Relaxed structures from a DFT study of these cases:
- a full inhibitor layer of pyridine (bound by pyridine → pyridine*) on amorphous HfO2 with 6.7 OH per nm²
- an inhibitor layer of pyridine (bound by pyridine → pyridine*) on amorphous HfO2 with 6.7 OH per nm²

They can include metastable forms and reference structures, such as a clean host or a free molecule. Learned potentials proposed many of the starting structures, and made any amorphous part.

A slab (C5H19Hf28NO63), relaxed in r2SCAN+rVV10 with the first 49 atoms held:
116
Lattice="11.0452 0 0 -0.3012 10.8186 0 0 0 30" pbc="T T F"
H 3.936 6.808 6
O 4.147 7.473 6.655
H 0.503 1.544 7.021
H 2.618 3.776 7.005
O 1.034 0.885 7.479
O 1.971 3.436 7.627
H 6.892 8.544 7.691
O 1.544 9.102 7.87
O 9.528 8.735 8.066
Hf 3.057 7.979 8.209
H 4.377 10.627 8.22
O 2.018 6.307 8.3
O 4.565 9.685 8.312
O 6.901 8.257 8.61
Hf -0.088 9.996 8.559
O 10.165 4.413 8.75
Hf 2.333 1.742 8.914
O 4.261 1.958 8.916
Hf 1.026 4.792 8.981
H 6.879 6.044 8.958
O 9.872 0.572 9.287
O 6.962 5.309 9.578
O 7.571 2.533 9.751
Hf 8.725 8.243 9.782
O 1.72 0.124 9.932
Hf 5.617 9.168 10.042
O 1.548 3.061 10.13
Hf 8.717 4.309 10.109
O 3.958 7.954 10.117
Hf 5.618 2.347 10.356
O 9.403 6.454 10.389
O 10.53 9.066 10.431
O 5.564 0.263 10.567
Hf 8.797 1.012 10.78
O 7.66 9.826 10.836
O 0.983 5.385 10.872
O 5.046 4.194 10.951
O 6.887 7.56 10.973
O 9.74 2.813 11.216
Hf 6.206 5.764 11.69
O 1.466 8.172 11.661
Hf 0.733 10.249 11.7
Hf -0.152 6.857 11.828
Hf 0.517 3.438 11.92
O 7.726 4.499 11.956
O 4.279 2.079 12.061
O 6.846 1.814 12.203
Hf 3.387 7.977 12.179
O 5.192 9.052 12.168
O 9.981 0.157 12.235
O 0.991 1.484 12.344
O 4.171 6.111 12.328
O 2.795 10.164 12.547
Hf 5.184 0.302 12.642
O 10.299 5.035 12.596
Hf 4.023 4.002 12.764
O 9.397 8.086 12.795
Hf 7.368 8.718 12.771
O 2.084 3.874 13.171
O 6.723 6.893 13.474
Hf 7.481 3.123 13.595
O 5.768 4.242 13.607
O 6.682 10.465 13.554
O 0.451 9.892 13.721
O 0.39 6.863 13.919
Hf 10.784 1.057 13.971
O 8.851 1.71 14.194
O -0.081 3.149 14.24
O 3.016 8.104 14.246
O 4.395 0.182 14.512
Hf 10.226 5.142 14.581
Hf 10.149 8.574 14.738
Hf 2.24 10.075 14.742
O 8.279 4.695 14.794
H 5.807 4.84 14.934
O 7.945 8.752 14.865
O 3.205 5.204 15.024
O 1.555 1.22 15.081
O 6.554 1.885 15.111
Hf 7.947 0.178 15.241
Hf 1.855 3.314 15.167
O 3.89 2.862 15.315
Hf 7.422 6.689 15.377
Hf 1.926 6.8 15.379
O 9.651 10.496 15.355
O 9.461 6.82 15.632
O 0.746 5.046 15.828
O 5.898 5.268 15.861
O 0.985 8.612 15.865
Hf 4.914 1.302 16.08
O 3.1 10.65 16.699
O 6.135 10.636 16.674
H 7.468 3.113 16.764
Hf 4.178 4.66 16.797
H 6.024 9.7 16.921
O 6.649 7.591 16.989
N 8.84 1.611 17.105
O 2.959 6.449 17.179
C 8.368 2.851 17.303
O 2.334 3.592 17.262
H 2.5 10.67 17.448
H 10.335 0.264 17.549
O 5.022 2.78 17.619
H 1.658 4.196 17.591
H 6.052 7.077 17.554
C 9.964 1.262 17.75
H 3.181 6.915 17.988
C 9 3.779 18.118
H 8.59 4.778 18.21
H 5.369 2.77 18.512
O 4.911 5.507 18.499
C 10.652 2.125 18.588
C 10.168 3.413 18.77
H 5.647 5.148 18.998
H 0.523 1.797 19.062
H 10.695 4.12 19.401
